Relaxed surfaces of CoVO4 (Cmcm)

Miller indices refer to the conventional cell with roughly a = 5.5 Å, b = 8.2 Å, c = 5.8 Å. A slab's termination, or an adsorbate's site, needn't be the most stable one. Unless it was free, the lattice is the bulk crystal's, which may come from another functional.

A (011) slab (8 Co, 32 O and 8 V atoms, net moment 4 μB), relaxed in r2SCAN+U:
48
Lattice="5.4507 0 0 0 9.9625 0 0 0 23.9295" pbc="T T F"
O 5.449 1.624 7.105
O 5.448 6.488 7.372
O 1.387 9.031 7.428
O 4.058 9.03 7.429
V 5.446 8.169 7.947
Co 2.72 9.804 8.418
Co 5.445 5.146 8.521
V 5.446 1.762 8.677
O 5.443 3.416 9.072
O 1.485 0.959 9.366
O 3.951 0.961 9.361
O 5.446 8.08 9.612
O 2.718 3.31 9.699
O 1.264 5.745 9.76
O 4.177 5.749 9.758
O 2.718 8.268 9.772
V 2.72 4.846 10.294
Co 2.721 1.662 10.669
Co 5.443 6.695 10.874
V 2.717 8.419 11.381
O 2.721 0.089 11.684
O 1.473 2.373 11.938
O 3.973 2.37 11.936
O 2.718 4.748 11.933
O 5.443 5.201 12.016
O 1.241 7.58 12.015
O 4.194 7.581 12.012
O 5.447 9.864 12.268
V 5.447 1.533 12.57
Co 2.719 3.257 13.075
Co 5.443 8.288 13.282
V 5.441 5.101 13.655
O 5.445 1.685 14.18
O 1.448 4.205 14.192
O 3.985 4.199 14.193
O 2.717 1.872 14.333
O 5.441 6.637 14.252
O 1.226 8.991 14.589
O 4.212 8.993 14.586
O 2.717 6.541 14.866
V 2.719 8.191 15.273
Co 2.716 4.807 15.431
Co 5.444 0.148 15.529
V 2.718 1.784 15.999
O 1.328 0.924 16.519
O 4.107 0.925 16.517
O 2.718 3.465 16.581
O 2.721 8.321 16.846

A (011) slab (8 Co, 32 O and 8 V atoms, net moment 16 μB), relaxed in r2SCAN+U:
48
Lattice="5.4507 0 0 0 9.9625 0 0 0 23.9295" pbc="T T F"
O 0.027 1.359 5.831
O 0.027 6.405 5.968
O 4.124 8.903 6.088
O 1.432 8.957 6.1
V 0.024 8.068 6.591
Co 2.707 9.68 7.14
Co 5.443 5.142 7.2
V 5.423 1.686 7.371
O 5.424 3.405 7.498
O 3.893 0.966 8.05
O 1.406 0.972 8.157
O 5.447 8.016 8.267
O 2.697 3.311 8.45
O 1.273 5.746 8.527
O 4.159 5.746 8.52
O 2.733 8.263 8.472
V 2.715 4.854 9.054
Co 2.693 1.667 9.402
Co 5.439 6.686 9.597
V 2.721 8.41 10.104
O 2.715 0.072 10.404
O 1.464 2.362 10.696
O 3.972 2.357 10.681
O 2.722 4.749 10.693
O 5.443 5.2 10.738
O 1.244 7.591 10.73
O 4.189 7.597 10.752
O 5.443 9.882 11.025
V 5.441 1.543 11.326
Co 2.722 3.265 11.833
Co 0.016 8.283 12.029
V 0.002 5.095 12.377
O 1.446 4.204 12.905
O 4.009 4.204 12.909
O 5.434 1.689 12.958
O 0.018 6.637 12.982
O 2.718 1.935 13.16
O 1.304 8.979 13.273
O 4.268 8.985 13.384
O 2.738 6.547 13.933
V 2.737 8.266 14.061
Co 2.727 4.81 14.23
Co 0.004 0.273 14.29
V 2.691 1.885 14.836
O 1.282 0.997 15.326
O 4.04 1.048 15.345
O 2.689 3.547 15.461
O 2.679 8.592 15.602

A (011) slab with H added as an adsorbate (8 Co, 1 H, 32 O and 8 V atoms, net moment 15 μB), relaxed in r2SCAN+U with the first 16 atoms held:
49
Lattice="5.4507 0 0 0 9.9625 0 0 0 23.9295" pbc="T T F"
O 0.027 1.359 5.831
O 0.027 6.405 5.968
O 4.124 8.903 6.088
O 1.432 8.957 6.1
V 0.024 8.068 6.591
Co 2.707 9.68 7.14
Co 5.443 5.142 7.2
V 5.423 1.686 7.371
O 5.424 3.405 7.498
O 3.893 0.966 8.05
O 1.406 0.972 8.157
O 5.447 8.016 8.267
O 2.697 3.311 8.45
O 1.273 5.746 8.527
O 4.159 5.746 8.52
O 2.733 8.263 8.472
V 2.715 4.853 9.055
Co 2.679 1.66 9.404
Co 5.438 6.685 9.596
V 2.716 8.403 10.105
O 2.707 0.065 10.411
O 3.949 2.346 10.68
O 1.445 2.355 10.708
O 2.719 4.743 10.697
O 5.45 5.198 10.724
O 1.237 7.593 10.73
O 4.185 7.592 10.749
O 5.428 9.893 11.021
V 5.42 1.548 11.333
Co 2.708 3.266 11.837
Co 0.007 8.283 12.03
V 0.009 5.094 12.367
O 1.418 4.175 12.914
O 4.042 4.177 12.885
O 5.405 1.681 12.976
O 0.013 6.64 12.989
O 2.696 1.959 13.236
O 1.28 9.022 13.252
O 4.262 9 13.385
O 2.718 6.644 13.813
V 2.707 8.283 14.077
Co 5.442 0.236 14.245
Co 2.757 4.852 14.175
V 2.661 1.827 14.885
O 1.248 0.989 15.361
O 3.995 0.995 15.382
O 2.634 8.515 15.649
O 2.721 3.553 15.667
H 3.358 3.641 16.383

A (011) slab with H added as an adsorbate (8 Co, 1 H, 32 O and 8 V atoms, net moment 13 μB), relaxed in r2SCAN+U with the first 16 atoms held:
49
Lattice="5.4507 0 0 0 9.9625 0 0 0 23.9295" pbc="T T F"
O 0.027 1.359 5.831
O 0.027 6.405 5.968
O 4.124 8.903 6.088
O 1.432 8.957 6.1
V 0.024 8.068 6.591
Co 2.707 9.68 7.14
Co 5.443 5.142 7.2
V 5.423 1.686 7.371
O 5.424 3.405 7.498
O 3.893 0.966 8.05
O 1.406 0.972 8.157
O 5.447 8.016 8.267
O 2.697 3.311 8.45
O 1.273 5.746 8.527
O 4.159 5.746 8.52
O 2.733 8.263 8.472
V 2.715 4.853 9.053
Co 2.694 1.668 9.408
Co 5.44 6.685 9.595
V 2.714 8.409 10.103
O 2.712 0.07 10.406
O 1.472 2.362 10.703
O 3.966 2.358 10.696
O 2.718 4.747 10.694
O 5.443 5.195 10.735
O 1.242 7.59 10.741
O 4.184 7.586 10.738
O 5.437 9.864 11.039
V 5.443 1.536 11.349
Co 2.719 3.261 11.824
Co 5.431 8.279 12.021
V 5.446 5.09 12.372
O 1.446 4.208 12.908
O 4.001 4.202 12.907
O 0.019 1.697 12.958
O 5.439 6.629 12.981
O 2.725 1.926 13.167
O 1.235 8.956 13.343
O 4.153 8.971 13.316
O 2.712 6.563 13.973
V 2.705 8.278 14.071
Co 2.723 4.822 14.21
Co 5.429 0.135 14.301
V 2.778 1.912 14.827
O 4.132 1.113 15.307
O 1.385 0.899 15.473
O 2.739 3.557 15.459
O 2.696 8.655 15.636
H 1.812 0.115 15.901

A (011) slab with H added as an adsorbate (8 Co, 1 H, 32 O and 8 V atoms, net moment 19 μB), relaxed in r2SCAN+U with the first 16 atoms held:
49
Lattice="5.4507 0 0 0 9.9625 0 0 0 23.9295" pbc="T T F"
O 0.027 1.359 5.831
O 0.027 6.405 5.968
O 4.124 8.903 6.088
O 1.432 8.957 6.1
V 0.024 8.068 6.591
Co 2.707 9.68 7.14
Co 5.443 5.142 7.2
V 5.423 1.686 7.371
O 5.424 3.405 7.498
O 3.893 0.966 8.05
O 1.406 0.972 8.157
O 5.447 8.016 8.267
O 2.697 3.311 8.45
O 1.273 5.746 8.527
O 4.159 5.746 8.52
O 2.733 8.263 8.472
V 2.715 4.858 9.055
Co 2.692 1.661 9.414
Co 5.44 6.7 9.602
V 2.718 8.403 10.098
O 2.706 0.087 10.434
O 1.464 2.387 10.733
O 3.972 2.39 10.733
O 2.716 4.741 10.706
O 1.279 7.573 10.696
O 4.161 7.585 10.711
O 5.434 5.261 10.793
O 5.416 0.058 11.048
V 5.443 1.633 11.397
Co 2.717 3.298 11.866
Co 0.001 8.301 12.114
V 5.439 5.117 12.432
O 1.454 4.228 12.941
O 3.974 4.236 12.952
O 0.034 1.746 13.102
O 5.45 6.576 13.168
O 2.732 1.983 13.28
O 1.319 9.075 13.563
O 4.181 9.051 13.727
Co 2.702 4.901 14.232
O 2.704 6.647 14.207
Co 5.406 0.367 14.311
V 2.678 8.366 14.382
V 2.737 2.021 14.938
O 4.101 1.256 15.477
O 2.675 3.657 15.524
O 1.352 1.003 15.602
H 1.763 0.186 16.014
O 2.548 8.727 15.951
